Relaxed structures: Cmcm ZrSi2(010) on P63/mmc Ti2AlN(0001)

5 cells of ZrSi2(010) on 9 of Ti2AlN(0001), with [101] along [1-100]; the film is strained by +3.1% and −0.8% in the plane and −0.6% along its normal. The learned potential PET-MAD placed the film on the substrate, for up to three pairs of terminations. DFT then relaxed up to 6 Å on each side of the interface, with the rest of the substrate held and the rest of the film rigid, and the same atoms of each slab alone.

The interface (18 Al, 18 N, 40 Si, 36 Ti and 20 Zr atoms), relaxed in r2SCAN+rVV10:
132
Lattice="0 5.1531 0 -13.3881 -2.5765 0 0 0 40.32" pbc="T T F"
Al -10.412 -0.862 7.296
Al -7.437 -0.862 7.296
Al -11.899 1.715 7.296
Al -8.924 1.715 7.296
Al -5.949 1.715 7.296
Al -2.974 1.715 7.296
Al 0.001 1.715 7.296
Al -4.462 4.291 7.296
Al -1.486 4.291 7.296
Ti -11.901 -1.719 9.524
Ti -10.413 0.858 9.524
Ti -7.438 0.858 9.524
Ti -4.463 0.858 9.524
Ti -1.488 0.858 9.524
Ti -8.926 3.434 9.524
Ti -5.95 3.434 9.524
Ti -2.975 3.434 9.524
Ti 0 3.434 9.524
N -11.902 0.001 10.695
N -8.927 0.001 10.695
N -5.951 0.001 10.695
N -2.976 0.001 10.695
N -0.001 0.001 10.695
N -10.414 2.577 10.695
N -7.439 2.577 10.695
N -4.464 2.577 10.695
N -1.489 2.577 10.695
Ti -10.414 -0.859 11.856
Ti -7.439 -0.859 11.856
Ti -4.464 -0.859 11.856
Ti -11.902 1.718 11.856
Ti -8.926 1.718 11.856
Ti -5.951 1.718 11.856
Ti -2.976 1.718 11.856
Ti -0.001 1.718 11.856
Ti -1.488 4.294 11.856
Al -11.9 -1.718 14.062
Al -8.925 -1.718 14.062
Al -10.413 0.859 14.062
Al -7.438 0.859 14.062
Al -4.463 0.859 14.062
Al -1.488 0.859 14.062
Al -5.95 3.435 14.062
Al -2.975 3.435 14.062
Al 0 3.435 14.062
Ti -7.426 -0.851 16.317
Ti -10.413 -0.846 16.279
Ti -11.903 1.707 16.291
Ti -8.923 1.709 16.302
Ti -5.965 1.727 16.317
Ti -2.977 1.731 16.279
Ti -0.002 1.733 16.276
Ti -4.467 4.284 16.302
Ti -1.488 4.284 16.29
N -11.905 0.007 17.429
N -2.977 -0.018 17.446
N -10.413 2.557 17.447
N -1.485 2.584 17.429
N -0.001 5.145 17.437
N -8.95 0.015 17.452
N -5.963 -0.003 17.478
N -7.429 2.572 17.478
N -4.441 2.592 17.451
Ti -11.895 -1.724 18.539
Ti -4.448 0.852 18.549
Ti -1.497 0.852 18.541
Ti -8.943 3.427 18.553
Ti -7.503 0.848 18.711
Ti -5.888 3.429 18.711
Ti -2.925 3.405 18.749
Ti -0.001 3.407 18.718
Ti -10.464 0.827 18.75
Si -4.223 -0.509 20.736
Si -12.131 2.097 20.735
Si -9.164 2.069 20.735
Si -1.254 4.673 20.734
Si -12.134 -0.484 20.77
Si -9.279 -0.504 20.778
Si -4.101 2.067 20.771
Si -1.261 2.093 20.776
Si -6.735 -0.485 20.854
Si -6.653 2.092 20.854
Zr -10.696 0.814 22.822
Zr -2.697 3.389 22.82
Zr -0.001 0.814 22.95
Zr -5.339 0.814 22.957
Zr -8.047 3.392 22.958
Si -10.722 -1.763 23.695
Si -8.025 0.815 23.717
Si -2.668 0.816 23.693
Si -5.365 3.387 23.719
Si 0 3.389 23.71
Si -12.05 -0.476 25.242
Si -6.695 -0.476 25.242
Si -9.372 2.1 25.242
Si -4.017 2.1 25.242
Si -1.34 4.677 25.242
Zr -9.374 -0.476 26.031
Zr -4.019 -0.476 26.031
Zr -12.052 2.1 26.031
Zr -6.697 2.1 26.031
Zr -1.341 2.1 26.031
Si -10.711 -1.765 28.16
Si -10.713 0.81 28.157
Si -8.034 0.811 28.16
Si -5.358 0.81 28.157
Si -2.678 0.811 28.16
Si -0.003 0.81 28.157
Si -8.036 3.387 28.157
Si -5.356 3.388 28.16
Si -2.681 3.387 28.157
Si -0.001 3.388 28.16
Zr -12.054 -0.477 30.261
Zr -6.699 -0.477 30.261
Zr -9.377 2.099 30.261
Zr -4.021 2.099 30.261
Zr -1.344 4.676 30.261
Si -9.374 -0.478 31.151
Si -4.019 -0.479 31.151
Si -12.052 2.098 31.151
Si -6.697 2.098 31.151
Si -1.341 2.098 31.151
Si -10.72 0.811 32.828
Si -5.364 0.811 32.828
Si -0.009 0.811 32.828
Si -8.042 3.387 32.828
Si -2.687 3.387 32.828
Zr -10.719 -1.766 33.163
Zr -8.041 0.811 33.163
Zr -2.686 0.811 33.163
Zr -5.363 3.388 33.163
Zr -0.008 3.388 33.163

The strained slab of Cmcm ZrSi2(010) alone (40 Si and 20 Zr atoms), relaxed in r2SCAN+rVV10:
60
Lattice="0 5.1531 0 -13.3881 -2.5765 0 0 0 25.6" pbc="T T F"
Si -6.914 -0.559 6.492
Si -11.727 -0.369 6.536
Si -6.905 2.178 6.537
Si -11.732 2.02 6.559
Si -1.557 2.208 6.614
Si -1.56 4.593 6.595
Si -3.918 -0.573 6.662
Si -9.338 -0.44 6.713
Si -9.341 2.081 6.719
Si -3.915 2.201 6.652
Zr -13.368 -1.755 8.555
Zr -5.371 0.82 8.631
Zr -10.669 0.813 8.891
Zr -8.051 3.402 8.863
Zr -2.682 3.4 8.919
Si -10.729 -1.765 9.503
Si -13.378 0.822 9.457
Si -8.007 0.829 9.505
Si -2.674 0.823 9.465
Si -5.359 3.395 9.483
Si -12.046 -0.468 11.063
Si -6.691 -0.468 11.063
Si -9.368 2.109 11.063
Si -4.013 2.109 11.063
Si -1.335 4.685 11.063
Zr -9.37 -0.468 11.852
Zr -4.015 -0.468 11.852
Zr -12.048 2.109 11.852
Zr -6.692 2.109 11.852
Zr -1.337 2.109 11.852
Si -10.707 -1.757 13.98
Si -13.385 0.82 13.98
Si -10.709 0.819 13.978
Si -8.029 0.82 13.98
Si -5.354 0.819 13.978
Si -2.674 0.82 13.98
Si 0.001 0.819 13.978
Si -8.032 3.396 13.978
Si -5.352 3.396 13.98
Si -2.676 3.396 13.978
Zr -12.05 -0.468 16.082
Zr -6.695 -0.469 16.082
Zr -9.372 2.108 16.082
Zr -4.017 2.108 16.082
Zr -1.34 4.685 16.082
Si -9.37 -0.47 16.972
Si -4.015 -0.47 16.972
Si -12.048 2.107 16.972
Si -6.692 2.107 16.972
Si -1.337 2.107 16.972
Si -10.716 0.819 18.648
Si -5.36 0.819 18.648
Si -0.005 0.819 18.648
Si -8.038 3.396 18.648
Si -2.683 3.396 18.648
Zr -10.714 -1.757 18.984
Zr -8.037 0.82 18.984
Zr -2.681 0.82 18.984
Zr -5.359 3.396 18.984
Zr -0.004 3.396 18.984

The interface (18 Al, 18 N, 40 Si, 36 Ti and 20 Zr atoms), relaxed in r2SCAN+rVV10:
132
Lattice="0 5.1531 0 -13.3881 -2.5765 0 0 0 40.32" pbc="T T F"
Al -10.412 -0.862 7.03
Al -7.437 -0.862 7.03
Al -11.899 1.715 7.03
Al -8.924 1.715 7.03
Al -5.949 1.715 7.03
Al -2.974 1.715 7.03
Al 0.001 1.715 7.03
Al -4.462 4.291 7.03
Al -1.486 4.291 7.03
Ti -11.901 -1.719 9.258
Ti -10.413 0.858 9.258
Ti -7.438 0.858 9.258
Ti -4.463 0.858 9.258
Ti -1.488 0.858 9.258
Ti -8.926 3.434 9.258
Ti -5.95 3.434 9.258
Ti -2.975 3.434 9.258
Ti 0 3.434 9.258
N -11.902 0.001 10.429
N -8.927 0.001 10.429
N -5.951 0.001 10.429
N -2.976 0.001 10.429
N -0.001 0.001 10.429
N -10.414 2.577 10.429
N -7.439 2.577 10.429
N -4.464 2.577 10.429
N -1.489 2.577 10.429
Ti -10.414 -0.859 11.591
Ti -7.439 -0.859 11.591
Ti -4.464 -0.859 11.591
Ti -11.902 1.718 11.591
Ti -8.926 1.718 11.591
Ti -5.951 1.718 11.591
Ti -2.976 1.718 11.591
Ti -0.001 1.718 11.591
Ti -1.488 4.294 11.591
Al -11.9 -1.718 13.797
Al -8.925 -1.718 13.797
Al -10.413 0.859 13.797
Al -7.438 0.859 13.797
Al -4.463 0.859 13.797
Al -1.488 0.859 13.797
Al -5.95 3.435 13.797
Al -2.975 3.435 13.797
Al 0 3.435 13.797
Ti -10.409 -0.858 16.023
Ti -7.442 -0.858 16.023
Ti -11.898 1.711 16.033
Ti -8.925 1.723 16.033
Ti -5.955 1.712 16.034
Ti -2.975 1.722 16.025
Ti -0.011 1.715 16.027
Ti -4.453 4.291 16.028
Ti -1.488 4.298 16.025
N -11.888 -0.021 17.148
N -5.964 -0.02 17.149
N -8.926 0.009 17.192
N -2.993 0.005 17.203
N -10.416 2.582 17.207
N -7.439 2.582 17.208
N -4.437 2.568 17.184
N -1.472 2.581 17.206
N -0.027 5.143 17.182
Ti -11.953 -1.757 18.33
Ti -8.929 -1.711 18.344
Ti -5.904 3.396 18.331
Ti -13.317 0.827 18.374
Ti -4.535 0.827 18.375
Ti -10.398 0.856 18.389
Ti -7.454 0.855 18.391
Ti -1.565 0.866 18.379
Ti -2.901 3.443 18.376
Si -8.921 1.993 20.33
Si -3.483 2.014 20.339
Si -0.966 4.591 20.34
Si -11.593 -0.42 20.357
Si -6.242 -0.417 20.358
Zr -8.917 -0.479 21.214
Zr -3.592 -0.511 21.205
Zr -11.601 2.068 21.2
Zr -6.237 2.07 21.198
Zr -0.857 2.063 21.203
Si -12.932 -1.806 23.327
Si -10.26 -1.787 23.318
Si -12.933 0.779 23.324
Si -10.257 0.794 23.325
Si -7.58 0.792 23.325
Si -4.903 0.779 23.325
Si -2.226 0.786 23.325
Si -4.905 3.349 23.323
Si -7.578 3.366 23.322
Si -2.224 3.363 23.328
Zr -11.597 -0.503 25.474
Zr -6.241 -0.503 25.474
Zr -8.919 2.073 25.474
Zr -3.564 2.073 25.474
Zr -0.886 4.65 25.474
Si -8.917 -0.505 26.261
Si -3.561 -0.505 26.261
Si -11.594 2.072 26.261
Si -6.239 2.072 26.261
Si -0.884 2.072 26.261
Si -12.932 -1.79 27.791
Si -10.254 0.787 27.791
Si -4.899 0.787 27.791
Si -7.577 3.363 27.791
Si -2.221 3.363 27.791
Zr -10.256 -1.79 28.58
Zr -12.934 0.787 28.58
Zr -7.578 0.787 28.58
Zr -2.223 0.787 28.58
Zr -4.901 3.363 28.58
Si -11.59 -0.5 30.725
Si -8.919 -0.498 30.726
Si -6.235 -0.5 30.725
Si -3.564 -0.498 30.726
Si -11.597 2.078 30.726
Si -8.913 2.076 30.725
Si -6.241 2.078 30.726
Si -3.557 2.077 30.725
Si -0.886 2.078 30.726
Si -0.88 4.653 30.725
Zr -12.936 -1.789 32.835
Zr -10.258 0.788 32.835
Zr -4.903 0.788 32.835
Zr -7.58 3.364 32.835
Zr -2.225 3.364 32.835
Si -10.258 -1.789 33.386
Si -12.936 0.788 33.386
Si -7.581 0.788 33.386
Si -2.226 0.788 33.386
Si -4.903 3.364 33.386

The strained slab of Cmcm ZrSi2(010) alone (40 Si and 20 Zr atoms), relaxed in r2SCAN+rVV10:
60
Lattice="0 5.1531 0 -13.3881 -2.5765 0 0 0 25.92" pbc="T T F"
Si -11.596 -0.514 6.633
Si -6.241 -0.514 6.633
Si -8.919 2.062 6.633
Si -3.563 2.062 6.633
Si -0.886 4.639 6.633
Zr -8.918 -0.514 7.158
Zr -3.563 -0.514 7.158
Zr -11.596 2.062 7.158
Zr -6.241 2.062 7.158
Zr -0.886 2.062 7.158
Si -12.936 -1.803 9.271
Si -10.257 -1.803 9.278
Si -12.935 0.774 9.278
Si -10.258 0.774 9.271
Si -7.58 0.774 9.278
Si -4.903 0.774 9.271
Si -2.224 0.774 9.278
Si -7.58 3.35 9.271
Si -4.902 3.351 9.278
Si -2.225 3.351 9.271
Zr -11.596 -0.515 11.408
Zr -6.241 -0.515 11.408
Zr -8.918 2.062 11.408
Zr -3.563 2.062 11.408
Zr -0.886 4.638 11.408
Si -8.916 -0.516 12.195
Si -3.561 -0.516 12.195
Si -11.594 2.061 12.195
Si -6.239 2.061 12.195
Si -0.883 2.061 12.195
Si -12.931 -1.801 13.725
Si -10.254 0.776 13.725
Si -4.899 0.776 13.725
Si -7.576 3.352 13.725
Si -2.221 3.352 13.725
Zr -10.255 -1.801 14.514
Zr -12.933 0.775 14.514
Zr -7.578 0.775 14.514
Zr -2.223 0.775 14.514
Zr -4.9 3.352 14.514
Si -11.59 -0.511 16.659
Si -8.919 -0.51 16.66
Si -6.235 -0.511 16.659
Si -3.563 -0.51 16.66
Si -11.596 2.067 16.66
Si -8.912 2.065 16.659
Si -6.241 2.067 16.66
Si -3.557 2.065 16.659
Si -0.886 2.067 16.66
Si -0.879 4.642 16.659
Zr -12.935 -1.8 18.769
Zr -10.258 0.776 18.769
Zr -4.902 0.776 18.769
Zr -7.58 3.353 18.769
Zr -2.225 3.353 18.769
Si -10.258 -1.8 19.32
Si -12.936 0.776 19.32
Si -7.58 0.776 19.32
Si -2.225 0.776 19.32
Si -4.903 3.353 19.32

The interface (18 Al, 18 N, 40 Si, 36 Ti and 20 Zr atoms), relaxed in r2SCAN+rVV10:
132
Lattice="0 5.1531 0 -13.3881 -2.5765 0 0 0 40.32" pbc="T T F"
Al -10.412 -0.862 7.037
Al -7.437 -0.862 7.037
Al -11.899 1.715 7.037
Al -8.924 1.715 7.037
Al -5.949 1.715 7.037
Al -2.974 1.715 7.037
Al 0.001 1.715 7.037
Al -4.462 4.291 7.037
Al -1.486 4.291 7.037
Ti -11.901 -1.719 9.265
Ti -10.413 0.858 9.265
Ti -7.438 0.858 9.265
Ti -4.463 0.858 9.265
Ti -1.488 0.858 9.265
Ti -8.926 3.434 9.265
Ti -5.95 3.434 9.265
Ti -2.975 3.434 9.265
Ti 0 3.434 9.265
N -11.902 0.001 10.437
N -8.927 0.001 10.437
N -5.951 0.001 10.437
N -2.976 0.001 10.437
N -0.001 0.001 10.437
N -10.414 2.577 10.437
N -7.439 2.577 10.437
N -4.464 2.577 10.437
N -1.489 2.577 10.437
Ti -10.414 -0.859 11.598
Ti -7.439 -0.859 11.598
Ti -4.464 -0.859 11.598
Ti -11.902 1.718 11.598
Ti -8.926 1.718 11.598
Ti -5.951 1.718 11.598
Ti -2.976 1.718 11.598
Ti -0.001 1.718 11.598
Ti -1.488 4.294 11.598
Al -11.9 -1.718 13.804
Al -8.925 -1.718 13.804
Al -10.413 0.859 13.804
Al -7.438 0.859 13.804
Al -4.463 0.859 13.804
Al -1.488 0.859 13.804
Al -5.95 3.435 13.804
Al -2.975 3.435 13.804
Al 0 3.435 13.804
Ti -10.398 -0.875 16.008
Ti -7.453 -0.874 16.012
Ti -11.909 1.72 15.996
Ti -8.924 1.722 16.011
Ti -5.948 1.721 16.002
Ti -0.035 1.72 16.044
Ti -2.956 1.73 16.1
Ti -4.433 4.294 16.05
Ti -1.511 4.306 16.098
N -11.893 -0.01 17.121
N -5.964 -0.011 17.13
N -8.926 -0.019 17.164
N -0.021 0.003 17.212
N -10.39 2.571 17.174
N -7.466 2.569 17.178
N -4.446 2.579 17.221
N -2.963 0.031 17.283
N -1.503 2.607 17.283
Ti -11.884 -1.752 18.253
Ti -10.404 0.836 18.275
Ti -7.452 0.837 18.291
Ti -13.328 0.863 18.331
Ti -4.524 0.859 18.325
Ti -5.972 3.399 18.267
Ti -8.928 -1.679 18.464
Ti -1.488 0.932 18.526
Ti -2.978 3.51 18.532
Si -11.706 1.792 20.239
Si -6.175 1.8 20.26
Zr -11.596 -0.759 20.93
Zr -8.943 1.551 20.911
Zr -6.28 -0.763 20.957
Zr -3.507 1.576 20.99
Zr -0.97 4.177 20.983
Si -8.932 -1.009 21.647
Si -0.852 1.606 21.568
Si -3.608 4.147 21.589
Si -12.82 -2.36 22.939
Si -7.448 2.743 22.913
Si -10.298 0.378 23.048
Si -4.914 0.375 23.078
Si -2.221 2.85 23.139
Zr -12.933 0.249 23.949
Zr -7.594 0.232 23.94
Zr -2.19 0.281 23.931
Zr -10.191 2.916 23.937
Zr -4.869 2.923 23.949
Si -11.569 -1.004 26.054
Si -8.889 -1.003 26.056
Si -6.214 -1.004 26.054
Si -11.566 1.574 26.056
Si -8.891 1.573 26.054
Si -6.211 1.574 26.056
Si -3.536 1.573 26.054
Si -0.856 1.574 26.056
Si -0.858 4.15 26.054
Si -3.534 4.15 26.056
Zr -12.909 -2.292 28.182
Zr -10.231 0.284 28.182
Zr -4.876 0.284 28.182
Zr -7.554 2.861 28.182
Zr -2.198 2.861 28.182
Si -12.907 0.283 28.97
Si -7.551 0.283 28.97
Si -2.196 0.283 28.97
Si -10.229 2.86 28.97
Si -4.874 2.86 28.97
Si -11.569 -1.002 30.514
Si -6.214 -1.002 30.514
Si -8.891 1.575 30.514
Si -3.536 1.575 30.514
Si -0.858 4.151 30.514
Zr -8.893 -1.004 31.253
Zr -11.571 1.573 31.253
Zr -6.216 1.573 31.253
Zr -0.861 1.573 31.253
Zr -3.538 4.149 31.253
Si -12.912 -2.29 33.411
Si -12.903 0.28 33.41
Si -10.235 0.287 33.411
Si -7.548 0.28 33.41
Si -4.88 0.287 33.411
Si -2.193 0.28 33.41
Si -10.226 2.857 33.41
Si -7.557 2.863 33.411
Si -4.871 2.857 33.41
Si -2.202 2.863 33.411

The strained slab of Cmcm ZrSi2(010) alone (40 Si and 20 Zr atoms), relaxed in r2SCAN+rVV10:
60
Lattice="0 5.1531 0 -13.3881 -2.5765 0 0 0 25.6" pbc="T T F"
Si -8.883 -1.013 5.927
Si -3.548 4.164 5.915
Zr -6.215 -0.999 6.504
Zr -3.553 1.586 6.549
Zr -11.513 -1.028 6.567
Zr -8.875 1.565 6.555
Zr -0.917 4.18 6.57
Si -11.548 1.557 7.176
Si -6.213 1.578 7.232
Si -0.882 1.595 7.17
Si -10.138 0.167 8.556
Si -4.783 0.179 8.553
Si -7.644 2.973 8.555
Si -2.293 2.984 8.554
Si -12.91 -2.287 8.681
Zr -12.909 0.288 9.497
Zr -7.503 0.342 9.521
Zr -2.176 0.354 9.529
Zr -10.255 2.799 9.529
Zr -4.926 2.81 9.523
Si -11.571 -1.001 11.627
Si -8.891 -1 11.63
Si -6.216 -1.001 11.627
Si -11.569 1.576 11.63
Si -8.893 1.575 11.627
Si -6.213 1.576 11.63
Si -3.538 1.575 11.627
Si -0.858 1.576 11.63
Si -3.536 4.153 11.63
Si -0.861 4.152 11.627
Zr -12.911 -2.29 13.756
Zr -10.233 0.287 13.756
Zr -4.878 0.287 13.756
Zr -7.556 2.863 13.756
Zr -2.2 2.864 13.756
Si -12.909 0.286 14.544
Si -7.554 0.286 14.544
Si -2.198 0.286 14.544
Si -10.231 2.862 14.544
Si -4.876 2.862 14.544
Si -11.571 -0.999 16.088
Si -6.216 -0.999 16.088
Si -8.893 1.577 16.088
Si -3.538 1.577 16.088
Si -0.861 4.154 16.088
Zr -8.896 -1.001 16.826
Zr -11.573 1.575 16.826
Zr -6.218 1.575 16.826
Zr -0.863 1.575 16.826
Zr -3.54 4.152 16.826
Si -12.915 -2.287 18.985
Si -12.906 0.283 18.984
Si -10.237 0.289 18.985
Si -7.55 0.283 18.984
Si -4.882 0.289 18.985
Si -2.195 0.283 18.984
Si -10.228 2.859 18.984
Si -7.559 2.866 18.985
Si -4.873 2.859 18.984
Si -2.204 2.866 18.985
